Relaxed crystal structures

Ni2Be (I4/mcm), relaxed in r2SCAN:
{"group": "I4/mcm", "cell": {"a": 5.12, "c": 4.245}, "sites": [["Be", "4a", 0, 0, 0.25], ["Ni", "8h", 0.1592, 0.6592, 0]]}

Ni2Be (Pnma), relaxed in r2SCAN:
{"group": "Pnma", "cell": {"a": 4.634, "b": 3.579, "c": 6.752}, "sites": [["Ni", "4c", 0.0431, 0.25, 0.7226], ["Ni", "4c", 0.1699, 0.25, 0.0685], ["Be", "4c", 0.6822, 0.25, 0.1]]}
